Relaxed point defects in Zn3Se2Te (P3m1)

Each is one defect in a periodic cell, named by the atoms that it adds and removes. Nearby atoms may have rearranged, and its site needn't be the most stable one. Unless it was free, the lattice is the bulk crystal's, which may come from another functional.

Zn in place of one Se atom (Se17Te9Zn28, charge +2), relaxed in r2SCAN+rVV10:
54
Lattice="6.1459 -3.5484 -10.0229 0 7.0967 -10.0229 6.1459 3.5484 10.0229" pbc="T T T"
Se 6.143 3.526 -17.597
Zn 6.143 1.156 -13.641
Zn 3.756 4.533 -13.574
Zn 8.462 4.576 -13.595
Zn 6.152 5.91 -13.246
Te 6.144 1.163 -11.034
Te 4.113 4.733 -11.012
Te 8.215 4.719 -11.012
Zn 6.173 3.5 -10.035
Se 4.079 0.006 -7.576
Se 8.213 0.01 -7.572
Se 2.048 3.543 -7.606
Se 10.251 3.542 -7.601
Se 6.148 3.56 -7.612
Se 4.105 7.091 -7.619
Se 8.183 7.085 -7.611
Zn 6.148 -1.185 -7.312
Zn 4.114 2.395 -6.887
Zn 8.188 2.397 -6.879
Zn 2.086 5.905 -6.88
Zn 6.145 5.913 -6.855
Zn 10.211 5.902 -6.881
Se 4.056 2.371 -4.43
Se 8.231 2.384 -4.428
Se 2.029 5.89 -4.425
Se 6.136 5.916 -4.411
Se 10.241 5.87 -4.429
Zn 4.097 4.736 -3.656
Zn 8.178 4.738 -3.656
Zn 6.141 8.273 -3.657
Zn 2.021 1.197 -3.611
Zn 10.265 1.197 -3.617
Zn 6.146 1.573 -3.552
Te 2.027 1.195 -1.006
Te 6.158 1.175 -0.989
Te 10.26 1.193 -1.008
Te 4.085 4.72 -1.028
Te 8.207 4.722 -1.03
Te 6.15 8.293 -1.03
Zn 4.059 0.031 -0.02
Zn 8.251 0.003 -0.009
Zn 2.056 3.555 -0.001
Zn 6.153 3.603 0
Zn 10.24 3.552 -0.004
Zn 4.167 7.058 0.008
Zn 8.156 7.065 -0.004
Zn 6.146 10.635 -0.002
Se 6.147 3.55 2.419
Zn 4.124 2.337 3.146
Zn 8.173 2.333 3.138
Zn 6.153 5.911 3.178
Se 4.109 2.392 5.599
Se 8.165 2.395 5.594
Se 6.143 5.914 5.62

Zn in place of one Se atom (Se17Te9Zn28, charge -2), loosely relaxed in r2SCAN+rVV10:
54
Lattice="6.1459 -3.5484 -10.0229 0 7.0967 -10.0229 6.1459 3.5484 10.0229" pbc="T T T"
Zn 6.171 3.571 -19.953
Se 6.113 3.712 -17.533
Zn 4.251 4.728 -14.359
Zn 6.177 1.188 -13.683
Zn 8.335 4.663 -13.476
Te 4.187 4.741 -11.278
Te 6.178 1.18 -11.036
Te 8.361 4.635 -10.851
Zn 2.186 3.618 -10.123
Zn 6.144 3.588 -10.069
Zn 4.183 7.049 -10.109
Zn 8.159 7.078 -10.068
Zn 8.191 -0.037 -9.936
Se 3.885 0.118 -7.685
Se 2.011 3.647 -7.668
Se 6.133 3.544 -7.611
Se 10.296 3.517 -7.563
Se 4.097 7.095 -7.648
Se 8.196 7.108 -7.611
Se 8.037 -0.055 -7.517
Zn 8.235 2.312 -6.893
Zn 4.006 2.459 -6.874
Zn 6.149 5.915 -6.863
Zn 10.312 5.905 -6.886
Zn 1.982 6.008 -6.862
Zn 5.514 -0.795 -6.086
Zn 6.246 1.054 -4.372
Se 4.078 2.398 -4.432
Se 8.281 2.434 -4.442
Se 10.226 5.814 -4.435
Se 2.097 5.887 -4.402
Se 6.141 5.918 -4.402
Zn 6.382 -1.324 -3.914
Zn 2.071 1.166 -3.657
Zn 10.259 1.159 -3.656
Zn 8.193 4.734 -3.654
Zn 6.16 8.29 -3.651
Zn 4.1 4.711 -3.648
Te 6.181 1.088 -1.267
Te 2.071 1.163 -1.005
Te 10.259 1.158 -1.008
Te 4.098 4.66 -1.005
Te 8.163 4.753 -1.028
Te 6.202 8.314 -1.009
Zn 6.162 3.389 -0.109
Zn 10.238 3.557 -0.094
Zn 4.28 6.99 0.061
Se 6.041 3.531 2.348
Zn 8.064 2.395 3.145
Zn 3.982 2.377 3.158
Zn 6.194 5.885 3.157
Se 4.143 2.346 5.62
Se 8.153 2.361 5.587
Se 6.174 5.899 5.618

Zn in place of one Se atom (Se17Te9Zn28, charge -4), loosely relaxed in r2SCAN+rVV10:
54
Lattice="6.1459 -3.5484 -10.0229 0 7.0967 -10.0229 6.1459 3.5484 10.0229" pbc="T T T"
Se 6.122 3.457 -17.738
Zn 5.251 5.243 -14.028
Zn 6.082 1.22 -13.718
Zn 7.692 4.671 -13.648
Te 6.155 1.185 -11.057
Te 4.116 4.718 -11.128
Te 8.221 4.678 -10.963
Zn 2.117 3.572 -10.05
Zn 6.102 3.568 -9.999
Zn 4.13 7.011 -10
Zn 8.168 7.058 -10.02
Se 3.99 0.008 -7.711
Se 8.206 -0.021 -7.715
Se 2.02 3.535 -7.595
Se 6.126 3.504 -7.56
Se 10.239 3.527 -7.555
Se 4.067 7.083 -7.561
Se 8.197 7.096 -7.579
Zn 4.06 2.304 -6.837
Zn 8.213 2.259 -6.817
Zn 1.994 5.903 -6.832
Zn 6.143 5.894 -6.843
Zn 10.276 5.893 -6.775
Zn 5.732 -1.446 -6.43
Zn 7.148 -0.397 -4.794
Se 8.077 2.255 -4.391
Se 3.944 2.431 -4.404
Se 2.053 5.854 -4.396
Se 6.222 5.907 -4.418
Se 10.327 6.129 -4.374
Zn 8.433 4.652 -3.846
Zn 6.219 8.356 -3.79
Zn 1.938 1.138 -3.714
Zn 10.125 1.098 -3.716
Zn 4.15 4.774 -3.709
Zn 5.383 0.57 -3.493
Te 4.139 4.763 -1.066
Te 8.184 4.763 -1.117
Te 6.166 8.244 -1.09
Te 2.072 1.156 -1.048
Te 10.21 1.159 -1.044
Te 6.134 1.224 -0.933
Zn 2.108 3.552 -0.083
Zn 10.203 3.564 -0.096
Zn 6.147 10.605 -0.103
Zn 6.185 3.59 0.013
Zn 4.145 7.107 0.037
Se 6.11 3.568 2.449
Zn 4.036 2.403 3.215
Zn 8.161 2.4 3.231
Zn 6.137 5.91 3.224
Se 4.088 2.278 5.649
Se 8.282 2.36 5.635
Se 6.039 5.913 5.661

Zn in place of one Se atom (Se17Te9Zn28, charge -3, atomic moments summing to 0.5 μB), relaxed in r2SCAN+rVV10:
54
Lattice="6.1459 -3.5484 -10.0229 0 7.0967 -10.0229 6.1459 3.5484 10.0229" pbc="T T T"
Se 6.14 3.649 -17.594
Zn 4.248 4.834 -14.304
Zn 6.157 1.211 -13.686
Zn 8.253 4.694 -13.643
Te 4.141 4.712 -11.209
Te 6.182 1.176 -11.041
Te 8.339 4.645 -10.928
Zn 2.17 3.584 -10.068
Zn 6.151 3.589 -10.072
Zn 4.198 7.038 -10.107
Zn 8.166 7.069 -10.072
Zn 0.04 7.079 -9.977
Se 3.962 0.081 -7.691
Se 8.1 -0.044 -7.571
Se 6.139 3.539 -7.614
Se 10.279 3.528 -7.551
Se 1.999 3.594 -7.63
Se 4.097 7.098 -7.642
Se 8.201 7.109 -7.615
Zn 8.228 2.299 -6.877
Zn 4.025 2.407 -6.894
Zn 6.15 5.914 -6.881
Zn 10.32 5.921 -6.877
Zn 1.989 5.966 -6.88
Zn 5.697 -0.908 -6.071
Se 4.039 2.425 -4.449
Se 8.22 2.4 -4.431
Se 2.09 5.87 -4.421
Se 6.149 5.913 -4.422
Se 10.232 5.877 -4.432
Zn 6.125 1.024 -4.291
Zn 6.299 -1.254 -3.77
Zn 2.056 1.176 -3.661
Zn 10.217 1.155 -3.661
Zn 4.102 4.728 -3.659
Zn 8.227 4.717 -3.698
Zn 6.157 8.284 -3.664
Te 6.187 1.143 -1.19
Te 8.166 4.747 -1.06
Te 2.082 1.16 -1.018
Te 10.265 1.156 -1.016
Te 4.129 4.687 -1.018
Te 6.198 8.272 -1.022
Zn 10.23 3.561 -0.091
Zn 6.179 3.421 -0.046
Zn 2.083 3.523 0.047
Zn 4.225 7.022 0.068
Se 6.08 3.562 2.392
Zn 8.127 2.41 3.132
Zn 4.019 2.391 3.151
Zn 6.163 5.9 3.201
Se 4.152 2.348 5.608
Se 8.127 2.382 5.576
Se 6.14 5.911 5.646

Zn in place of one Te atom (Se18Te8Zn28, charge -2), loosely relaxed in r2SCAN+rVV10:
54
Lattice="6.1459 -3.5484 -10.0229 0 7.0967 -10.0229 6.1459 3.5484 10.0229" pbc="T T T"
Se 6.135 3.548 -17.681
Zn 6.183 1.19 -13.68
Zn 8.105 4.816 -13.729
Zn 4.116 4.764 -13.594
Zn 7.881 4.854 -11.454
Te 6.14 1.078 -11.058
Te 4.355 4.586 -10.982
Zn 4.273 6.998 -10.113
Zn 6.784 3.348 -9.953
Zn 8.737 6.593 -9.986
Zn 9.341 4.086 -9.74
Se 8.192 0 -7.66
Se 2.052 3.549 -7.695
Se 4.116 7.082 -7.655
Se 4.033 0.036 -7.641
Se 8.209 7.122 -7.57
Se 6.127 3.516 -7.544
Se 10.212 3.559 -7.503
Zn 6.107 -1.161 -6.976
Zn 2.05 5.899 -6.913
Zn 8.174 2.342 -6.791
Zn 4.072 2.385 -6.819
Zn 6.167 5.906 -6.846
Zn 10.241 5.94 -6.794
Se 6.041 -1.119 -4.559
Se 2.038 5.93 -4.488
Se 8.178 2.346 -4.359
Se 4.088 2.398 -4.352
Se 6.123 5.926 -4.394
Se 10.254 5.935 -4.361
Zn 10.26 1.162 -3.662
Zn 8.191 4.735 -3.665
Zn 2.049 1.179 -3.637
Zn 6.123 1.153 -3.572
Zn 4.048 4.772 -3.568
Zn 6.089 8.3 -3.559
Te 8.142 4.763 -1.051
Te 6.415 1.013 -0.963
Te 2.182 1.1 -1.016
Te 10.327 1.24 -1.041
Te 4.033 4.975 -0.956
Te 5.908 8.206 -0.95
Zn 6.057 3.496 -0.163
Zn 8.192 7.208 -0.161
Zn 0.072 -0.039 -0.107
Zn 2.118 3.5 -0.108
Zn 10.18 3.588 -0.048
Se 6.144 3.545 2.322
Zn 4.115 2.365 3.104
Zn 6.173 5.9 3.105
Zn 8.164 2.37 3.193
Se 4.091 2.381 5.531
Se 6.159 5.912 5.573
Se 8.162 2.352 5.664

Zn in place of one Te atom (Se18Te8Zn28, charge -4), loosely relaxed in r2SCAN+rVV10:
54
Lattice="6.1459 -3.5484 -10.0229 0 7.0967 -10.0229 6.1459 3.5484 10.0229" pbc="T T T"
Se 6.132 3.553 -17.655
Zn 6.224 1.221 -13.608
Zn 4.12 4.777 -13.628
Zn 8.187 5.191 -13.194
Zn 7.995 3.506 -11.504
Te 6.183 1.469 -10.994
Te 4.055 4.733 -11.016
Zn 8.401 5.761 -10.744
Zn 4.381 -0.242 -10.221
Zn 8.207 0.168 -10.113
Zn 9.915 3.884 -10.08
Zn 6.495 4.5 -9.878
Se 4.062 0.015 -7.685
Se 4.106 7.106 -7.661
Se 8.198 7.115 -7.668
Se 8.177 0.04 -7.631
Se 2.03 3.509 -7.638
Se 10.263 3.559 -7.577
Se 6.114 3.574 -7.528
Zn 6.094 -1.148 -6.897
Zn 2.062 5.891 -6.884
Zn 4.092 2.343 -6.844
Zn 8.196 2.418 -6.833
Zn 6.223 5.969 -6.819
Zn 10.176 5.954 -6.843
Se 6.089 -1.097 -4.463
Se 2.054 5.944 -4.474
Se 4.045 2.402 -4.374
Se 8.18 2.369 -4.377
Se 6.131 5.943 -4.366
Se 10.255 5.941 -4.382
Zn 2.021 1.202 -3.598
Zn 6.074 1.219 -3.556
Zn 4.028 4.779 -3.592
Zn 8.197 4.751 -3.605
Zn 6.114 8.319 -3.602
Zn 10.261 1.166 -3.531
Te 9.987 0.891 -0.954
Te 6.279 1.015 -0.985
Te 1.966 1.28 -0.976
Te 8.302 4.623 -0.998
Te 4.223 4.804 -0.961
Te 6.133 8.206 -0.992
Zn 12.213 -0.026 -0.087
Zn 4.077 0.066 -0.123
Zn 6.188 3.394 -0.117
Zn 8.196 7.01 -0.07
Se 6.172 3.531 2.375
Zn 4.102 2.383 3.119
Zn 8.225 2.302 3.182
Zn 6.127 5.883 3.186
Se 4.117 2.411 5.552
Se 8.176 2.392 5.653
Se 6.123 5.936 5.66

Zn in place of one Te atom (Se18Te8Zn28, charge -1, atomic moments summing to 0.5 μB), relaxed in r2SCAN+rVV10:
54
Lattice="6.1459 -3.5484 -10.0229 0 7.0967 -10.0229 6.1459 3.5484 10.0229" pbc="T T T"
Se 6.151 3.553 -17.679
Zn 6.163 1.163 -13.681
Zn 8.087 4.673 -13.679
Zn 4.085 4.758 -13.674
Zn 7.968 4.609 -11.346
Te 6.129 1.143 -11.054
Te 4.106 4.697 -11.041
Zn 6.232 3.523 -10.066
Zn 9.912 4.268 -9.853
Zn 8.65 6.525 -9.903
Se 2.057 3.518 -7.65
Se 4.057 0.025 -7.637
Se 8.189 0.014 -7.64
Se 6.151 3.546 -7.605
Se 4.104 7.089 -7.632
Se 10.253 3.572 -7.53
Se 8.214 7.101 -7.54
Zn 6.12 -1.167 -6.938
Zn 2.047 5.888 -6.929
Zn 4.113 2.374 -6.83
Zn 8.196 2.367 -6.84
Zn 6.152 5.91 -6.846
Zn 10.269 5.937 -6.783
Se 6.084 -1.169 -4.507
Se 2.031 5.86 -4.501
Se 8.183 2.349 -4.395
Se 4.116 2.385 -4.362
Se 6.125 5.908 -4.4
Se 10.25 5.923 -4.356
Zn 10.242 1.137 -3.653
Zn 2.057 1.189 -3.653
Zn 8.189 4.726 -3.67
Zn 6.087 8.287 -3.659
Zn 6.148 1.138 -3.588
Zn 4.06 4.76 -3.57
Te 6.394 0.974 -0.961
Te 10.272 1.146 -1.019
Te 2.185 1.241 -1.025
Te 8.154 4.701 -1.048
Te 4.058 5.072 -0.95
Te 6.087 8.302 -1.024
Zn 0.121 0.049 -0.095
Zn 4.213 -0.017 -0.052
Zn 6.059 3.49 -0.13
Zn 2.13 3.633 -0.068
Zn 8.156 7.076 -0.066
Zn 10.209 3.523 -0.047
Se 6.13 3.534 2.343
Zn 4.093 2.367 3.139
Zn 6.167 5.887 3.135
Zn 8.176 2.378 3.162
Se 4.045 2.342 5.572
Se 8.154 2.369 5.625
Se 6.139 5.888 5.598

Zn in place of one Te atom (Se18Te8Zn28, charge -3, atomic moments summing to 0.6 μB), loosely relaxed in r2SCAN+rVV10:
54
Lattice="6.1459 -3.5484 -10.0229 0 7.0967 -10.0229 6.1459 3.5484 10.0229" pbc="T T T"
Se 6.135 3.56 -17.658
Zn 6.213 1.22 -13.615
Zn 4.144 4.771 -13.615
Zn 8.228 5.109 -13.333
Zn 8.016 3.482 -11.604
Te 6.087 1.33 -10.985
Te 4.166 4.704 -10.987
Zn 8.302 5.839 -10.847
Zn 8.176 0.122 -10.12
Zn 9.819 4.113 -9.944
Zn 6.565 4.095 -9.849
Se 4.057 -0.004 -7.651
Se 8.19 7.098 -7.686
Se 8.188 0.042 -7.64
Se 2.049 3.521 -7.65
Se 4.107 7.109 -7.641
Se 6.136 3.574 -7.484
Se 10.251 3.581 -7.539
Zn 6.124 -1.154 -6.903
Zn 2.054 5.896 -6.901
Zn 4.086 2.338 -6.845
Zn 8.213 2.393 -6.798
Zn 6.217 5.989 -6.801
Zn 10.178 5.982 -6.824
Se 6.118 -1.111 -4.466
Se 2.046 5.949 -4.486
Se 4.076 2.408 -4.371
Se 8.198 2.372 -4.354
Se 6.134 5.95 -4.354
Se 10.261 5.948 -4.37
Zn 2.045 1.203 -3.612
Zn 6.104 1.205 -3.57
Zn 4.03 4.789 -3.605
Zn 8.205 4.758 -3.616
Zn 6.134 8.325 -3.59
Zn 10.289 1.189 -3.546
Te 10.042 0.94 -0.971
Te 6.301 1.002 -0.977
Te 2.032 1.247 -0.991
Te 8.226 4.667 -1.004
Te 4.109 4.93 -0.961
Te 6.099 8.229 -0.977
Zn 4.114 0.023 -0.09
Zn 12.256 0.004 -0.09
Zn 10.346 3.338 -0.134
Zn 6.115 3.447 -0.118
Zn 8.216 7.068 -0.087
Se 6.159 3.547 2.37
Zn 4.101 2.388 3.116
Zn 8.196 2.28 3.179
Zn 6.146 5.903 3.172
Se 4.143 2.424 5.55
Se 6.15 5.941 5.642
Se 8.202 2.385 5.656

One interstitial Zn atom (Se48Te24Zn73, charge +2), relaxed in r2SCAN+rVV10:
145
Lattice="6.1459 10.6451 -10.0229 6.1459 10.6451 10.0229 12.2919 -7.0967 -10.0229" pbc="T T T"
Se 18.432 3.546 -17.633
Zn 16.385 2.389 -16.859
Zn 18.418 5.907 -16.893
Se 16.384 2.366 -14.418
Se 14.334 5.914 -14.421
Se 18.411 5.921 -14.439
Zn 14.337 1.175 -13.67
Zn 12.293 4.726 -13.662
Zn 16.368 4.722 -13.675
Zn 14.333 8.279 -13.657
Zn 18.426 8.286 -13.68
Te 18.421 8.289 -11.055
Te 12.288 -2.365 -11.037
Te 14.349 1.188 -11.046
Te 12.289 4.734 -11.041
Te 16.37 4.75 -11.044
Te 10.249 8.284 -11.034
Te 14.338 8.281 -11.036
Te 20.46 11.833 -11.043
Zn 14.334 -3.547 -10.034
Zn 12.312 -0.001 -10.04
Zn 16.382 -0.007 -10.044
Zn 14.324 3.544 -10.027
Zn 10.259 3.555 -10.016
Zn 8.214 7.105 -10.024
Zn 12.295 7.096 -10.033
Zn 16.38 7.109 -10.015
Zn 20.43 7.132 -10.009
Zn 14.338 10.646 -10.037
Zn 18.424 10.647 -10.013
Zn 10.241 10.653 -10.037
Zn 18.232 3.424 -9.932
Zn 22.535 10.878 -9.93
Se 10.234 -3.551 -7.609
Se 14.326 -3.543 -7.591
Se 8.199 -0.005 -7.554
Se 12.288 0.003 -7.609
Se 16.386 0.003 -7.611
Se 10.242 3.55 -7.594
Se 14.335 3.544 -7.6
Se 8.2 7.095 -7.6
Se 12.29 7.09 -7.603
Se 16.386 7.094 -7.592
Se 10.242 10.64 -7.593
Se 14.34 10.642 -7.603
Se 18.437 10.645 -7.591
Se 16.393 14.195 -7.603
Se 20.486 14.196 -7.6
Zn 10.236 13.012 -6.987
Zn 14.336 -1.164 -6.87
Zn 14.335 5.906 -6.852
Zn 8.18 9.461 -6.877
Zn 12.302 9.451 -6.873
Zn 16.388 9.461 -6.852
Zn 14.355 13.005 -6.873
Zn 18.441 13.017 -6.851
Zn 10.269 -1.2 -6.834
Zn 8.206 2.376 -6.836
Zn 12.286 2.363 -6.845
Zn 16.363 2.355 -6.834
Zn 6.169 5.915 -6.84
Zn 10.248 5.915 -6.842
Zn 18.43 5.925 -6.84
Zn 20.47 9.461 -6.838
Se 6.144 -1.183 -4.397
Se 10.239 -1.181 -4.393
Se 14.32 -1.164 -4.417
Se 4.095 2.365 -4.383
Se 8.193 2.364 -4.397
Se 12.287 2.367 -4.399
Se 16.385 2.369 -4.394
Se 6.142 5.903 -4.397
Se 10.242 5.906 -4.398
Se 14.341 5.907 -4.405
Se 18.44 5.914 -4.399
Se 8.189 9.427 -4.421
Se 12.295 9.43 -4.417
Se 16.397 9.457 -4.404
Se 20.486 9.457 -4.397
Se 10.247 13.007 -4.386
Se 14.37 13.021 -4.417
Se 18.444 13.01 -4.403
Se 12.319 16.581 -4.42
Se 16.394 16.561 -4.398
Zn 14.338 1.205 -3.652
Zn 6.12 8.263 -3.663
Zn 14.366 8.265 -3.667
Zn 8.085 11.756 -3.728
Zn 12.413 11.758 -3.717
Zn 16.416 11.813 -3.664
Zn 14.358 15.386 -3.65
Zn 10.251 15.507 -3.729
Zn 6.148 1.181 -3.642
Zn 10.239 1.188 -3.631
Zn 4.089 4.729 -3.631
Zn 8.195 4.726 -3.639
Zn 12.295 4.73 -3.641
Zn 16.392 4.739 -3.648
Zn 10.243 8.26 -3.649
Zn 18.444 8.275 -3.64
Zn 10.238 13.012 -1.872
Te 2.045 1.186 -1.01
Te 6.142 1.181 -1.014
Te 10.241 1.181 -1.01
Te 4.09 4.725 -1.009
Te 8.189 4.718 -1.011
Te 12.289 4.732 -1.018
Te 16.385 4.722 -1.024
Te 6.157 8.25 -1.031
Te 10.242 8.257 -1.026
Te 14.33 8.256 -1.032
Te 8.104 11.77 -1.006
Te 12.381 11.774 -1.003
Te 16.411 11.846 -1.029
Te 14.361 15.384 -1.028
Te 10.25 15.482 -1.009
Te 12.315 18.927 -1.029
Zn 6.136 3.54 -0.011
Zn 10.247 3.548 -0.011
Zn 14.336 3.564 -0.004
Zn 18.435 3.559 -0.02
Zn 8.198 7.072 0
Zn 12.293 7.084 0.006
Zn 16.394 7.084 -0.017
Zn 10.246 10.574 0.027
Zn 12.356 14.225 0.026
Zn 14.547 10.529 0.09
Se 6.147 3.548 2.432
Se 8.195 7.089 2.424
Se 12.288 7.095 2.429
Se 10.24 10.651 2.435
Se 8.197 14.19 2.423
Se 12.281 14.186 2.434
Se 6.143 10.639 2.469
Se 10.245 17.741 2.471
Zn 6.138 5.925 3.147
Zn 10.245 5.908 3.181
Zn 14.336 5.916 3.179
Zn 8.199 9.438 3.185
Zn 12.287 9.446 3.187
Zn 10.232 13.014 3.206
Se 8.2 9.469 5.627
Zn 6.146 8.31 6.362
Zn 10.247 8.281 6.384
Zn 8.191 11.835 6.391

One Zn vacancy (Se48Te24Zn71, charge -2), relaxed in r2SCAN+rVV10:
143
Lattice="6.1459 10.6451 -10.0229 6.1459 10.6451 10.0229 12.2919 -7.0967 -10.0229" pbc="T T T"
Zn 16.416 2.375 -16.848
Zn 18.435 5.916 -16.772
Se 16.408 2.373 -14.41
Se 14.325 5.917 -14.432
Se 18.491 5.882 -14.387
Zn 14.373 1.199 -13.674
Zn 12.297 4.734 -13.677
Zn 16.455 4.798 -13.714
Zn 18.412 8.191 -13.713
Zn 14.342 8.279 -13.678
Te 16.412 4.711 -11.055
Te 18.462 8.267 -11.056
Te 12.298 -2.37 -11.042
Te 14.341 1.181 -11.041
Te 12.292 4.727 -11.047
Te 10.237 8.283 -11.043
Te 14.348 8.273 -11.044
Te 20.486 11.825 -11.041
Zn 14.366 3.56 -10.053
Zn 16.418 7.078 -10.066
Zn 18.441 10.615 -10.052
Zn 12.292 0.002 -10.037
Zn 10.233 3.555 -10.045
Zn 8.188 7.088 -10.042
Zn 12.293 7.098 -10.043
Zn 6.154 10.639 -10.008
Zn 10.237 10.649 -10.005
Zn 14.338 10.644 -10.043
Se 10.244 -3.548 -7.618
Se 8.186 -0.003 -7.611
Se 12.293 -0.013 -7.602
Se 10.241 3.537 -7.609
Se 14.34 3.542 -7.609
Se 8.196 7.082 -7.617
Se 12.293 7.098 -7.608
Se 16.387 7.097 -7.616
Se 6.16 10.646 -7.591
Se 14.338 10.641 -7.608
Se 18.443 10.646 -7.609
Se 10.23 10.651 -7.588
Se 16.398 14.2 -7.609
Se 20.497 14.197 -7.604
Zn 10.234 -1.192 -6.855
Zn 8.185 2.362 -6.856
Zn 12.295 2.352 -6.86
Zn 16.4 2.364 -6.859
Zn 6.153 5.907 -6.858
Zn 10.24 5.909 -6.854
Zn 14.343 5.912 -6.861
Zn 18.442 5.911 -6.86
Zn 16.391 9.462 -6.86
Zn 20.494 9.453 -6.858
Zn 14.344 13.015 -6.853
Zn 18.451 13.013 -6.859
Zn 14.346 -1.212 -6.826
Zn 12.271 9.474 -6.833
Zn 8.195 9.436 -6.745
Zn 10.267 13.022 -6.746
Se 6.141 -1.181 -4.411
Se 10.232 -1.169 -4.407
Se 14.343 -1.206 -4.388
Se 4.096 2.366 -4.409
Se 8.191 2.366 -4.406
Se 12.297 2.356 -4.406
Se 16.385 2.361 -4.406
Se 6.14 5.9 -4.41
Se 10.252 5.896 -4.409
Se 14.342 5.917 -4.406
Se 18.44 5.912 -4.405
Se 8.192 9.525 -4.362
Se 12.267 9.476 -4.393
Se 16.386 9.461 -4.404
Se 20.489 9.466 -4.406
Se 10.187 12.981 -4.364
Se 14.36 13.012 -4.408
Se 18.446 13.008 -4.406
Se 12.301 16.571 -4.41
Se 16.388 16.56 -4.406
Zn 14.343 1.144 -3.652
Zn 8.195 4.738 -3.656
Zn 12.291 4.724 -3.652
Zn 6.242 8.298 -3.685
Zn 10.146 8.298 -3.686
Zn 14.303 8.302 -3.656
Zn 12.225 11.906 -3.688
Zn 10.276 15.284 -3.685
Zn 14.336 15.374 -3.656
Zn 6.144 1.184 -3.649
Zn 10.242 1.179 -3.649
Zn 4.106 4.736 -3.644
Zn 16.389 4.727 -3.647
Zn 18.442 8.283 -3.648
Zn 16.392 11.834 -3.643
Te 8.196 11.826 -1.261
Te 2.049 1.183 -1.015
Te 6.138 1.185 -1.021
Te 10.246 1.183 -1.02
Te 4.097 4.736 -1.017
Te 8.194 4.746 -1.027
Te 12.292 4.738 -1.022
Te 16.396 4.729 -1.017
Te 6.142 8.308 -1.03
Te 10.245 8.307 -1.031
Te 14.335 8.283 -1.028
Te 12.266 11.813 -1.034
Te 16.384 11.825 -1.014
Te 10.214 15.363 -1.03
Te 14.325 15.369 -1.027
Te 12.287 18.923 -1.018
Zn 10.123 10.714 -0.054
Zn 2.059 3.547 0.015
Zn 14.338 3.549 -0.016
Zn 6.152 3.559 -0.018
Zn 10.236 3.556 -0.023
Zn 4.125 7.115 -0.017
Zn 8.195 7.133 -0.039
Zn 12.267 7.118 -0.027
Zn 16.381 7.104 -0.019
Zn 6.273 10.715 -0.047
Zn 14.308 10.658 -0.028
Zn 8.195 14.049 -0.048
Zn 12.26 14.176 -0.038
Zn 10.242 17.709 -0.018
Se 2.054 3.535 2.431
Se 6.16 3.552 2.406
Se 4.094 7.092 2.421
Se 8.198 7.101 2.407
Se 12.29 7.102 2.412
Se 6.146 10.648 2.407
Se 10.235 10.648 2.4
Se 8.192 14.19 2.407
Se 12.288 14.186 2.407
Se 10.245 17.745 2.421
Zn 6.155 5.911 3.164
Zn 10.241 5.924 3.167
Zn 14.347 5.927 3.167
Zn 8.194 9.47 3.156
Zn 12.274 9.471 3.159
Zn 10.236 13.006 3.157
Se 8.193 9.462 5.614
Zn 6.146 8.271 6.378
Zn 10.243 8.28 6.375
Zn 8.2 11.824 6.382
